Relaxed surfaces of La2Rh3Ga (R-3m)

Miller indices refer to the conventional cell with roughly a = 5.8 Å, c = 12.0 Å. A slab's termination, or an adsorbate's site, needn't be the most stable one. Unless it was free, the lattice is the bulk crystal's, which may come from another functional.

A (10-11) slab (2 Ga, 4 La and 6 Rh atoms), relaxed in RPBE with the first 3 atoms held:
12
Lattice="5.2653 0 0 -2.0289 4.8587 0 0 0 24.3484" pbc="T T F"
La -0.175 3.624 11.861
Rh 2.222 2.027 12.487
La 4.619 0.43 13.113
Rh 4.708 0.371 8.008
La -0.562 3.881 8.235
Ga 3.313 1.3 10.109
Rh 0.709 1.266 10.276
Rh 2.341 3.717 10.276
Rh 2.253 0.273 14.877
Ga 1.208 2.702 14.867
Rh 3.853 2.675 14.877
La -1.76 4.68 16.465

A (10-11) slab with CO added as an adsorbate (1 C, 2 Ga, 4 La, 1 O and 6 Rh atoms), relaxed in RPBE with the first 7 atoms held:
14
Lattice="5.2653 0 0 -2.0289 4.8587 0 0 0 24.3484" pbc="T T F"
La -1.76 4.68 6.633
Rh 2.253 0.273 8.222
Ga 1.208 2.702 8.231
Rh 3.853 2.675 8.222
La 4.619 0.43 9.986
Rh 2.222 2.027 10.611
La -0.175 3.624 11.237
Rh 0.751 1.196 12.855
Rh 2.425 3.707 12.855
Ga 3.334 1.288 13.042
La 0.27 3.329 14.928
Rh 4.736 0.352 15.113
C 4.428 0.577 16.928
O 4.225 0.731 18.075

A (10-11) slab (2 Ga, 4 La and 6 Rh atoms), relaxed in RPBE with the first 7 atoms held:
12
Lattice="5.2653 0 0 -2.0289 4.8587 0 0 0 24.3484" pbc="T T F"
La -1.76 4.68 6.633
Rh 2.253 0.273 8.222
Ga 1.208 2.702 8.231
Rh 3.853 2.675 8.222
La 4.619 0.43 9.986
Rh 2.222 2.027 10.611
La -0.175 3.624 11.237
Rh 0.692 1.278 12.819
Rh 2.324 3.728 12.819
Ga 3.295 1.312 12.99
La -0.585 3.897 14.864
Rh 4.684 0.387 15.088

A (10-11) slab (6 Ga, 12 La and 18 Rh atoms), relaxed in r2SCAN:
36
Lattice="5.182 0 0 -1.2367 9.5837 0 0 0 29.4583" pbc="T T F"
Rh 2.855 5.521 8.045
La 0.691 4.458 8.095
La 2.84 8.582 8.51
Ga 1.891 1.321 9.974
Rh 4.472 1.192 10.077
Rh 2.897 3.69 10.133
Ga 3.992 6.111 10.226
Rh -0.245 8.509 10.191
Rh 1.374 6.138 10.297
La 0.12 3.521 11.613
La 2.132 8.38 11.879
Rh 2.952 1.955 12.375
Rh -0.255 6.795 12.5
La 0.637 0.451 13.046
La 2.558 5.146 13.043
Rh 2.959 0.246 14.729
Ga 3.949 2.638 14.659
Rh 1.358 2.653 14.696
Rh -0.25 5.038 14.729
Ga 0.733 7.439 14.799
Rh 3.323 7.423 14.762
La 0.099 0.042 16.412
La 2.123 4.93 16.415
Rh -0.246 3.281 16.958
Rh 1.729 8.121 17.083
La 2.549 1.697 17.579
La -0.62 6.555 17.846
Rh 3.307 3.938 19.161
Ga 0.689 3.966 19.232
Rh 4.926 1.568 19.267
Rh 1.784 6.387 19.325
Rh 0.209 8.884 19.381
Ga 2.79 8.756 19.484
La 1.841 1.495 20.948
Rh 1.826 4.556 21.413
La 3.991 5.619 21.363

A (10-11) slab (3 Ga, 6 La and 9 Rh atoms), relaxed in r2SCAN with the first 6 atoms held:
18
Lattice="5.182 0 0 -1.9726 4.7918 0 0 0 28.838" pbc="T T F"
Rh 2.223 1.982 12.426
La 4.571 0.409 13.046
Rh 2.223 0.246 14.729
Ga 1.237 2.642 14.729
Rh 3.828 2.642 14.729
La 5.057 0.084 16.412
Rh 4.529 0.437 7.993
La -0.652 3.907 8.133
Ga 3.206 1.324 10.058
Rh 0.653 1.277 10.218
Rh 2.277 3.702 10.218
La -0.154 3.574 11.695
Rh 0.221 3.323 17.05
La 2.616 1.719 17.627
Rh 0.26 1.604 19.355
Rh 1.825 3.941 19.355
Ga -0.791 4 19.398
La 3.533 1.105 20.955

A (01-12) slab (4 Ga, 8 La and 12 Rh atoms), relaxed in r2SCAN with the first 9 atoms held:
24
Lattice="5.182 0 0 0 5.7673 0 0 0 29.9175" pbc="T T F"
Rh 0.25 1.442 12.53
Rh 0.25 4.325 12.53
La 3.084 0 13.413
Rh 1.855 2.884 14.443
Ga 4.446 2.884 14.443
La 0.626 0 15.474
Rh 3.46 1.442 16.357
Rh 3.46 4.325 16.357
La 1.111 2.884 17.24
La 4.001 0 7.689
Rh 2.29 1.529 8.799
Rh 2.29 4.238 8.799
La 5.007 2.884 9.625
Ga 1.205 0 10.56
Rh 3.844 0 10.64
La 2.572 2.884 11.681
Ga 2.485 0 18.281
Rh 5.024 0 18.326
La 3.869 2.884 19.294
Rh 1.349 1.378 20.139
Rh 1.349 4.39 20.139
La 3.6 0 21.528
Rh 3.111 2.884 21.827
Ga 0.461 2.884 21.945

A (20-25) slab (12 Ga, 24 La and 36 Rh atoms), relaxed in r2SCAN:
72
Lattice="5.7673 0 0 0 23.0094 0 0 0 25.9827" pbc="T T F"
Ga 0 0.391 7.797
La 0 11.538 7.895
La 0 6.074 8.147
La 2.884 16.519 8.263
Rh 1.564 2.036 8.763
Rh 4.203 2.036 8.763
Rh 2.884 19.23 8.774
La 2.884 22.029 8.941
Rh 0 8.443 9.017
Rh 1.493 13.209 9.046
Rh 4.274 13.209 9.046
La 0 19.8 9.239
Ga 2.884 4.228 9.373
Ga 0 15.193 9.689
La 2.884 9.079 9.751
Rh 0 22.898 10.157
Rh 1.47 6.181 10.379
Rh 4.298 6.181 10.379
Rh 1.44 17.236 10.414
Rh 4.327 17.236 10.414
La 0 3.139 10.569
Rh 2.884 11.57 10.773
Ga 2.884 19.318 11.218
La 2.884 1.215 11.324
La 2.884 14.449 11.331
Ga 0 8.045 11.463
La 0 12.296 11.538
Rh 1.42 21.279 11.843
Rh 4.347 21.279 11.843
Rh 2.884 4.276 11.935
Rh 0 15.492 12.244
Rh 1.495 9.792 12.51
Rh 4.272 9.792 12.51
La 0 18.419 12.554
Ga 0 0.308 12.654
La 2.884 7.041 12.839
La 0 5.127 13.144
Ga 2.884 11.859 13.329
La 2.884 16.758 13.429
Rh 1.389 2.376 13.473
Rh 4.379 2.376 13.473
Rh 2.884 19.685 13.739
Rh 0 7.892 14.048
Rh 1.464 13.898 14.14
Rh 4.304 13.898 14.14
La 2.884 22.881 14.445
Ga 2.884 4.123 14.52
La 0 10.953 14.659
La 0 20.728 14.651
Ga 0 15.859 14.765
Rh 0 0.598 15.209
La 2.884 9.028 15.413
Rh 1.414 5.987 15.604
Rh 4.353 5.987 15.604
Rh 1.444 17.941 15.569
Rh 4.324 17.941 15.569
Rh 2.884 12.279 15.826
La 0 3.088 16.231
Ga 2.884 19.984 16.294
Ga 0 7.94 16.609
La 2.884 15.377 16.743
Rh 1.39 21.968 16.937
Rh 4.377 21.968 16.937
Rh 2.884 3.725 16.966
La 0 13.148 17.041
Rh 1.319 10.132 17.219
Rh 4.448 10.132 17.219
Rh 0 15.947 17.209
La 0 18.658 17.72
La 2.884 6.093 17.835
La 2.884 0.63 18.088
Ga 2.884 11.777 18.186

A (11-23) slab (10 Ga, 20 La and 30 Rh atoms), relaxed in r2SCAN:
60
Lattice="5.182 0 0 1.2367 18.9193 0 0 0 27.3062" pbc="T T F"
Rh 4.196 2.108 8.296
La 5.063 6.829 8.507
La 2.321 16.654 8.622
La 1.873 1.365 8.663
La 5.683 10.452 8.746
Ga 3.082 4.277 9.035
Rh 2.313 8.971 9.033
Rh 0.474 4.315 9.124
Ga 1.24 13.66 9.111
Rh 5.64 18.381 9.071
Rh 3.783 13.585 9.247
Rh 2.278 6.362 10.119
Rh 5.448 15.745 10.2
La 3.034 11.388 10.963
La 4.534 1.909 11.084
Rh 3.934 8.331 11.168
Ga 4.358 17.844 11.25
Ga 1.26 8.381 11.313
Rh 2.112 3.706 11.373
Rh 5.591 13.028 11.373
Rh 1.837 17.782 11.363
La 4.898 5.351 11.65
La 3.072 14.777 11.562
Rh 2.196 1.028 12.437
Rh 5.598 10.48 12.426
La 5.812 15.62 13.446
La 2.471 6.158 13.53
Ga 1.134 3.095 13.648
Rh 1.978 12.521 13.612
Rh 3.705 3.132 13.694
Rh 5.432 7.826 13.653
Ga 4.549 12.558 13.658
Rh 3.46 17.286 13.653
La 3.212 9.495 13.777
La 5.053 0.032 13.86
Rh 5.267 5.173 14.881
Rh 3.487 14.624 14.869
La 2.611 0.876 15.744
La 0.785 10.302 15.656
Rh 5.274 2.624 15.933
Rh 3.571 11.946 15.933
Rh 5.082 16.79 15.943
Ga 4.423 7.272 15.994
Rh 1.748 7.322 16.139
Ga 2.561 16.728 16.057
La 1.149 13.744 16.222
La 2.649 4.264 16.343
Rh 1.471 18.827 17.106
Rh 3.405 9.291 17.187
Rh 1.899 2.068 18.059
Ga 4.443 1.993 18.196
Rh 5.208 11.338 18.182
Rh 1.28 16.191 18.235
Rh 3.369 6.682 18.273
Ga 2.601 11.375 18.271
La 5.182 5.201 18.561
La 3.81 14.288 18.644
La 4.599 17.918 18.684
La 0.62 8.823 18.799
Rh 1.487 13.545 19.01

A (21-31) slab (12 Ga, 24 La and 36 Rh atoms), relaxed in r2SCAN:
72
Lattice="5.182 0 0 1.4719 23.6754 0 0 0 26.8271" pbc="T T F"
La 4.859 12.159 8.093
La 3.983 0.42 8.175
Rh 2.643 5.345 8.455
La 2.555 8.55 8.618
Ga 1.728 3.008 8.828
Ga 2.668 14.778 8.789
Rh 5.02 8.992 8.923
La 3.164 20.513 8.904
Rh 5.635 20.91 8.929
Rh 4.311 2.899 9.048
Rh 5.234 14.619 8.977
La 5.816 17.738 9.346
La 5.258 5.943 9.353
Rh 1.849 12.577 9.659
Rh 0.947 0.842 9.761
Rh 3.689 16.564 10.304
Ga 0.811 10.479 10.672
Rh 3.42 10.467 10.656
Rh 4.028 22.4 10.71
Ga 1.403 22.427 10.758
Rh 2.864 4.464 10.858
La 4.169 13.09 11.367
La 3.291 1.361 11.485
Rh 5.593 20.122 11.546
Rh 4.929 8.22 11.609
La 1.393 15.217 11.714
La 0.53 3.347 11.877
Rh 2.049 17.861 12.28
Ga 4.639 17.869 12.309
Ga 3.907 6.005 12.508
Rh 1.78 11.956 12.474
Rh 0.954 0.176 12.594
Rh 1.286 5.943 12.601
La 2.123 8.678 12.843
La 2.85 20.533 12.852
Rh 3.723 15.667 13.209
Rh 2.931 3.794 13.619
La 4.531 10.783 13.984
La 5.276 22.603 13.975
Rh 5.368 13.518 14.226
Rh 5.699 19.284 14.233
Ga 2.747 13.456 14.319
Rh 4.874 7.505 14.354
Ga 2.015 1.591 14.518
Rh 4.605 1.6 14.547
La 6.124 16.114 14.95
La 5.261 4.244 15.113
Rh 1.725 11.241 15.219
La 3.363 18.1 15.342
Rh 2.532 23.014 15.281
La 2.485 6.371 15.46
Rh 3.79 14.997 15.969
Ga 1.541 20.71 16.069
Rh 4.097 20.737 16.117
Ga 0.661 8.982 16.155
Rh 3.233 8.994 16.171
Rh 2.965 2.897 16.524
Rh 5.707 18.619 17.067
Rh 4.804 6.884 17.168
La 0.838 1.723 17.481
La 1.395 13.518 17.474
Rh 1.419 4.842 17.85
Rh 2.342 16.562 17.779
Rh 1.634 10.469 17.904
Rh 2.49 22.226 17.898
La 4.962 22.623 17.923
Ga 3.986 4.682 18.038
Ga 4.926 16.453 18
La 4.099 10.91 18.209
Rh 4.011 14.115 18.372
La 1.795 7.301 18.734
La 2.671 19.041 18.652

A (10-14) slab (5 Ga, 10 La and 15 Rh atoms), relaxed in r2SCAN:
30
Lattice="5.7673 0 0 0 7.7534 0 0 0 28.4291" pbc="T T F"
La 2.955 0.695 8.018
Rh 4.111 5.34 8.189
Rh 2.993 3.024 9.16
Ga 5.708 6.936 9.188
La 0.051 3.53 9.621
Rh 1.488 0.827 10.337
Rh 4.338 0.898 10.46
La 2.967 5.742 10.468
Ga 2.845 2.674 11.669
Rh 0.029 6.424 11.678
La 5.752 1.486 12.786
Rh 1.354 4.337 12.86
Rh 4.381 4.341 12.876
La 2.857 7.401 13.174
Rh 2.875 2.224 14.215
Ga 5.745 6.1 14.215
La 2.857 4.799 15.255
Rh 1.354 0.11 15.569
Rh 4.381 0.106 15.553
La 5.752 2.961 15.643
Ga 2.845 1.773 16.761
Rh 0.029 5.776 16.751
Rh 4.338 3.549 17.969
La 2.967 6.459 17.962
Rh 1.488 3.62 18.092
La 0.051 0.917 18.809
Ga 5.708 5.264 19.241
Rh 2.993 1.424 19.269
Rh 4.111 6.861 20.24
La 2.955 3.752 20.412
